Relaxed surfaces of SeZrO (P213)

Miller indices refer to the conventional cell with roughly a = 5.8 Å. A slab's termination, or an adsorbate's site, needn't be the most stable one. Unless it was free, the lattice is the bulk crystal's, which may come from another functional.

A (110) slab (12 O, 12 Se and 12 Zr atoms), relaxed in r2SCAN+rVV10:
36
Lattice="5.8268 0 0 0 8.2403 0 0 0 26.8225" pbc="T T F"
Se 4.997 6.509 7.433
Se 4.022 2.763 7.901
O 1.964 5.265 8.376
Zr 5.27 0.619 8.608
Zr 0.442 4.143 8.919
O 1.015 2.05 8.953
Zr 3.306 6.1 9.55
O 3.628 0.001 9.555
Zr 2.408 1.476 10.346
O 4.944 4.934 10.281
Se 0.912 7.477 10.404
Se 1.996 4.1 11.117
Se 4.929 2.047 11.548
O 2.028 1.231 12.414
Zr 5.392 4.775 12.365
Se 3.837 6.921 12.371
Zr 0.451 8.223 13.051
O 0.899 6.185 13.228
O 3.813 4.115 13.594
Zr 3.365 2.078 13.772
O 4.941 0.829 14.409
Se 0.924 3.379 14.452
Zr 2.479 5.525 14.458
Se 2.015 0.013 15.275
Se 4.91 6.201 15.706
Se 3.825 2.823 16.418
Zr 5.322 0.584 16.476
O 2.031 5.366 16.541
O 0.715 2.059 17.267
Zr 0.393 4.2 17.273
O 3.928 0.011 17.87
Zr 3.355 6.158 17.904
Zr 2.356 1.441 18.214
O 4.877 5.035 18.446
Se 1.108 7.537 18.921
Se 2.084 3.792 19.39

A (111) slab (16 O, 16 Se and 16 Zr atoms), relaxed in r2SCAN+rVV10 with the first 18 atoms held:
48
Lattice="8.2403 0 0 4.1201 7.1363 0 0 0 27.4194" pbc="T T F"
Zr 6.821 3.198 11.754
Zr 10.3 4.309 11.754
Zr 7.599 6.766 11.754
O 8.24 4.758 11.854
Se 4.12 2.379 12.107
Zr 0 0 12.801
O 2.06 0.243 13.191
O 6.999 1.662 13.191
O 3.301 5.23 13.191
Se 9.539 3.129 14.228
Se 6.18 4.447 14.228
Se 9.001 6.697 14.228
Zr 2.701 0.819 15.118
Zr 6.18 1.93 15.118
Zr 3.479 4.387 15.118
O 4.12 2.379 15.218
Se 0 0 15.471
Zr 8.24 4.758 16.165
Se 5.627 0.847 7.353
Se 2.04 1.84 7.353
Se 4.693 4.45 7.353
Se 8.24 4.758 8.125
Zr 7.672 2.004 8.504
Zr 10.909 5.642 8.504
Zr 6.14 6.626 8.504
O 0 0 8.632
Zr 4.12 2.379 9.323
O 3.353 0.441 9.821
O 6.182 2.683 9.821
O 2.826 4.012 9.821
Se 9.014 1.938 10.897
Se 5.412 5.497 10.897
Se 10.295 6.837 10.897
O 7.383 2.861 16.561
O 10.312 4.964 16.561
O 7.026 6.448 16.561
Se 5.422 0.659 17.516
Se 1.98 2.111 17.516
Se 4.958 4.366 17.516
Zr 7.46 1.986 18.489
Zr 11.031 5.468 18.489
Zr 6.23 6.819 18.489
O 0 0 18.899
Se 8.24 4.758 18.947
Zr 4.12 2.379 19.358
O 3.134 0.68 19.843
O 6.084 2.374 19.843
O 3.142 4.082 19.843

A (320) slab (28 O, 28 Se and 28 Zr atoms), relaxed in r2SCAN+rVV10:
84
Lattice="5.8268 0 0 0 21.0087 0 0 0 27.805" pbc="T T F"
Se 5.22 18.888 7.45
O 0.877 14.722 7.961
O 2.413 17.495 8.11
Zr 0.726 16.583 8.498
Se 0.87 10.987 8.724
Se 4.085 2.111 8.836
Zr 5.381 20.933 9.101
Se 4.982 5.685 9.203
Zr 1.341 13.34 9.352
Zr 3.526 18.058 9.584
O 1.095 1.187 9.761
O 1.976 4.382 9.878
O 4.988 16.656 9.907
O 3.736 20.126 9.92
Zr 0.435 3.228 10.192
Se 4.752 13.529 10.39
Se 3.849 9.883 10.638
Se 2.026 15.737 10.63
Se 0.985 19.126 10.567
Zr 5.24 7.731 10.822
Zr 2.476 0.327 11.026
Zr 3.291 4.903 11.248
O 1.858 12.563 11.276
O 0.95 9.008 11.463
Zr 0.418 11.035 11.502
O 4.931 3.639 11.714
O 3.616 6.946 11.678
Zr 5.391 15.992 11.908
Se 4.985 0.6 12.31
Se 1.992 2.679 12.343
Se 0.881 6.065 12.384
Se 3.887 18.141 12.416
Zr 3.33 13.038 12.661
Zr 2.404 8.247 12.752
O 3.814 15.081 12.941
O 4.94 11.709 13.044
O 2.088 20.611 12.962
O 0.9 17.233 13.075
Zr 0.506 19.249 13.327
Se 0.905 14.224 13.638
Zr 5.396 3.107 13.719
Se 1.994 10.788 13.787
Se 4.907 8.604 14.018
Zr 2.482 16.286 14.086
Se 3.819 5.169 14.167
Zr 3.419 0.143 14.478
O 3.814 2.159 14.73
O 2.026 7.683 14.761
O 5.002 19.79 14.843
O 0.9 4.311 14.864
Zr 0.416 6.355 15.144
Zr 5.317 11.145 15.053
Se 0.974 1.252 15.389
Se 3.795 13.328 15.421
Se 4.905 16.714 15.462
Se 2.072 18.792 15.495
Zr 2.478 3.4 15.897
O 0.702 12.446 16.127
O 2.017 15.753 16.091
Zr 3.332 8.357 16.303
O 3.863 10.385 16.342
O 4.772 6.83 16.529
Zr 0.378 14.49 16.557
Zr 5.389 19.066 16.779
Zr 2.327 11.662 16.983
Se 3.899 0.267 17.238
Se 4.939 3.656 17.175
Se 0.936 9.509 17.167
Se 1.838 5.863 17.415
Zr 3.349 16.165 17.613
O 2.075 2.737 17.898
O 4.89 15.01 17.927
O 0.823 20.275 17.885
O 4.008 18.205 18.044
Zr 0.613 1.335 18.221
Zr 4.254 6.053 18.453
Se 2.069 13.708 18.602
Zr 2.468 19.468 18.704
Se 1.171 17.281 18.969
Se 3.783 8.406 19.081
Zr 3.639 2.81 19.307
O 5.326 1.898 19.695
O 3.791 4.67 19.844
Se 2.307 0.505 20.355

A (221) slab (24 O, 24 Se and 24 Zr atoms), relaxed in r2SCAN+rVV10 with the first 27 atoms held:
72
Lattice="8.2403 0 0 4.1201 12.3604 0 0 0 27.3848" pbc="T T F"
O 6.18 10.168 11.531
Se 1.299 0.866 11.743
Se 4.12 5.061 11.849
O 3.301 8.1 12.116
Zr 3.479 2.319 12.257
Se 9.001 9.793 12.714
O 4.12 0.414 12.899
Zr 10.3 12.315 12.926
O 6.999 4.666 13.087
Zr 8.24 2.961 13.164
Zr 6.821 11.246 13.228
Se 6.18 7.628 13.327
O 2.06 3.301 13.473
Se 9.539 6.36 13.686
Se 4.12 10.554 13.791
O 7.421 1.233 14.058
Zr 3.479 7.813 14.199
Se 4.881 2.926 14.657
O 4.12 5.907 14.842
Zr 6.18 5.448 14.868
O 6.999 10.16 15.029
Zr 8.24 8.454 15.106
Zr 2.701 4.379 15.17
Se 2.06 0.761 15.269
O 10.3 8.794 15.415
Se 9.539 11.853 15.628
Se 8.24 3.687 15.733
Se 1.667 3.265 7.484
Se 5.432 2.242 7.658
Se 4.698 11.16 8.596
Zr 7.501 3.34 8.723
Zr 1.944 1.217 9.164
O 8.111 1.534 9.243
O 2.943 5.828 9.248
Zr 4.059 4.243 9.322
Se 10.234 9.03 9.336
Se 8.101 11.7 9.264
Zr 6.655 0.035 9.405
O 6.14 4.759 9.502
Se 5.546 7.839 9.64
O 3.274 2.518 10.186
Zr 7.663 9.164 10.436
Se 8.965 4.273 10.811
Zr 10.391 6.797 10.836
O 8.298 7.215 10.859
Zr 4.146 9.752 11.144
O 11.081 11.499 11.178
Se 6.141 2.125 11.338
Zr 6.794 5.797 11.251
O 7.378 6.759 15.978
Zr 7.648 0.879 16.136
Se 4.935 8.428 16.523
Zr 6.245 10.991 16.801
O 2.855 3.311 17.011
O 4.145 11.413 17.043
Se 10.2 6.298 17.089
Zr 11.004 9.784 17.126
Zr 4.058 1.546 17.159
O 6.207 1.83 17.272
Se 5.349 4.974 17.419
Se 8.235 9.217 17.793
O 7.336 12.251 17.847
Zr 7.396 6.544 18.082
Zr 6.797 3.118 18.698
Zr 2.03 4.223 18.707
Zr 4.03 7.063 18.835
O 3.081 8.836 18.823
O 8.158 4.803 18.925
Se 0.704 1.73 18.959
O 5.991 7.191 19.301
Se 4.458 2.5 19.722
O 3.051 5.552 19.745

A (210) slab (16 O, 16 Se and 16 Zr atoms), relaxed in r2SCAN+rVV10:
48
Lattice="5.8268 0 0 0 13.029 0 0 0 25.5644" pbc="T T F"
O 0.876 6.32 7.545
Se 5.154 10.404 7.521
Se 0.903 2.544 7.832
O 2.364 9.028 8.054
Zr 0.681 8.091 8.327
Zr 1.384 4.8 8.745
Zr 5.348 12.228 9.395
Se 3.899 1.304 9.584
Zr 3.475 9.35 9.606
Se 4.802 4.849 9.837
O 4.967 7.959 9.767
O 3.737 11.331 10.182
O 1.02 0.325 10.269
Se 2.014 6.993 10.348
Zr 0.452 2.317 10.631
O 1.91 3.812 10.571
Se 0.949 10.317 10.729
Zr 2.488 12.43 11.418
Zr 5.409 7.143 11.688
Zr 3.371 4.119 12.022
O 4.985 2.756 12.255
Se 3.871 9.178 12.434
O 3.823 6.091 12.56
Se 4.964 12.595 12.741
Se 2.051 1.736 12.823
O 0.91 8.241 13.005
Se 0.957 5.154 13.131
O 2.072 11.576 13.309
Zr 0.458 10.212 13.542
Zr 2.495 7.189 13.877
Zr 5.401 1.902 14.146
Se 3.862 4.015 14.836
Zr 3.365 12.015 14.933
O 4.824 10.52 14.993
Se 4.927 7.339 15.216
O 3.933 0.978 15.295
O 0.824 3.001 15.383
Se 1.889 9.483 15.728
O 2.054 6.373 15.797
Zr 0.562 4.981 15.959
Se 0.986 13.028 15.98
Zr 2.435 2.104 16.169
Zr 4.297 9.532 16.819
Zr 3.595 6.241 17.237
O 5.278 5.303 17.51
Se 3.817 11.788 17.732
Se 2.241 3.928 18.043
O 3.789 8.012 18.019

A (211) slab (20 O, 20 Se and 20 Zr atoms), relaxed in r2SCAN+rVV10 with the first 24 atoms held:
60
Lattice="8.2403 0 0 0 10.0922 0 0 0 28.2121" pbc="T T F"
O 4.12 4.54 11.751
O 2.879 1.175 11.981
Zr 3.479 6.466 12.327
Se 0.761 8.941 12.258
O 7.421 4.54 13.17
Se 5.419 2.212 13.447
Zr 0 6.466 13.437
Zr 6.821 9.83 13.516
Se 4.12 8.941 13.576
Zr 2.06 0.785 13.886
Se 2.06 3.455 13.886
O 2.06 6.566 13.886
O 0 1.175 14.13
O 6.999 7.904 14.359
Se 4.881 5.576 14.636
Zr 7.599 3.102 14.705
O 3.301 1.175 15.549
Zr 4.12 3.102 15.816
Se 1.299 8.941 15.826
Zr 2.701 6.466 15.895
Se 0 5.576 15.955
Se 6.18 0.091 16.265
O 6.18 3.202 16.265
Zr 6.18 7.514 16.265
Se 0.801 5.97 7.575
O 7.731 1.59 8.399
Se 5.381 8.681 8.435
Zr 0.146 3.365 8.906
Se 2.145 0.116 8.977
Zr 6.945 6.701 9.078
O 2.046 3.287 9.269
Zr 1.856 7.752 9.419
O 6.804 4.651 9.556
O 8.136 8.208 9.557
Zr 7.495 0.141 9.777
Se 4.945 2.158 9.807
O 3.37 7.852 10.787
Zr 4.146 9.879 11.028
Zr 2.757 3.059 11.098
Se 1.235 5.619 11.081
Se 8.231 2.283 11.305
Zr 6.146 4.119 11.517
O 6.177 9.926 11.462
Se 6.157 6.836 11.607
O 2.883 4.535 16.624
O 4.124 7.894 16.631
Se 0.809 2.246 16.893
Zr 3.378 9.842 17.088
O 7.496 7.938 17.77
Zr 6.902 3.069 18.247
Zr 2.046 4.099 18.397
Zr 0.055 9.86 18.368
Se 4.076 2.266 18.506
Se 5.524 5.536 18.484
O 2.052 9.919 18.537
Se 2.244 6.649 18.759
O 7.256 1.346 19.101
O 0.14 4.312 19.12
Zr 7.845 6.522 19.134
Se 7.949 8.453 20.726

A (311) slab (24 O, 24 Se and 24 Zr atoms), relaxed in r2SCAN+rVV10 with the first 27 atoms held:
72
Lattice="8.2403 0 0 4.1201 13.665 0 0 0 26.8391" pbc="T T F"
O 4.12 2.979 11.506
Se 6.18 5.266 11.663
Zr 4.12 8.309 11.745
O 6.18 8.329 12.204
Se 8.24 10.721 12.312
Zr 3.479 4.776 12.408
Zr 10.942 11.608 12.408
Se 5.419 0.392 12.77
Se 9.001 7.224 12.77
O 7.421 2.732 12.903
O 11.12 9.564 12.903
Zr 6.18 12.575 12.955
O 4.12 12.917 13.262
Se 2.06 1.539 13.42
Zr 8.24 4.582 13.502
O 2.06 4.602 13.961
Se 4.12 6.995 14.069
Zr 7.599 1.049 14.165
Zr 6.821 7.881 14.165
Se 4.881 3.497 14.527
Se 5.419 10.33 14.527
O 6.999 5.837 14.66
Zr 10.3 8.848 14.712
O 7.421 12.67 14.66
O 8.24 9.19 15.019
Se 10.3 11.477 15.176
Zr 4.12 0.856 15.258
Se 9.023 4.874 7.471
Se 9.419 11.713 7.462
O 7.921 0.659 7.66
Se 4.616 6.223 8.354
Zr 8.553 2.297 8.497
Zr 11.13 12.941 8.787
O 2.186 2.011 8.885
Zr 6.912 5.367 9.058
Se 4.981 1.012 9.161
O 6.896 3.362 9.37
Zr 2.065 6.372 9.523
O 7.477 10.105 9.48
O 8.143 6.878 9.684
Se 10.457 8.914 9.748
Zr 8.261 11.915 9.939
O 10.209 12.083 10.528
Se 8.244 0.841 10.705
Zr 2.797 1.564 10.686
Zr 7.729 8.641 10.692
Se 4.807 10.914 10.865
Se 1.27 4.17 10.991
O 6.967 13.189 11.053
Zr 6.165 2.595 11.195
O 3.338 6.428 11.177
O 6.162 0.902 15.707
Zr 7.553 11.013 15.889
Se 8.171 3.293 16.006
Zr 2.72 4.248 16.023
Se 4.925 13.395 16.081
O 2.833 2.19 16.225
Zr 6.193 5.163 16.312
O 3.378 8.97 16.292
Se 9.603 6.625 16.464
O 4.282 5.304 16.946
Se 6.352 7.631 17.029
Zr 4.32 10.652 17.183
Zr 3.703 7.358 17.429
O 6.317 10.803 17.373
Zr 6.886 0.029 17.56
Se 8.156 13.458 17.797
Zr 1.716 1.586 17.885
O 11.434 11.921 18.192
O 8.107 1.174 18.558
Se 2.169 3.873 18.768
Se 3.945 8.923 19.336
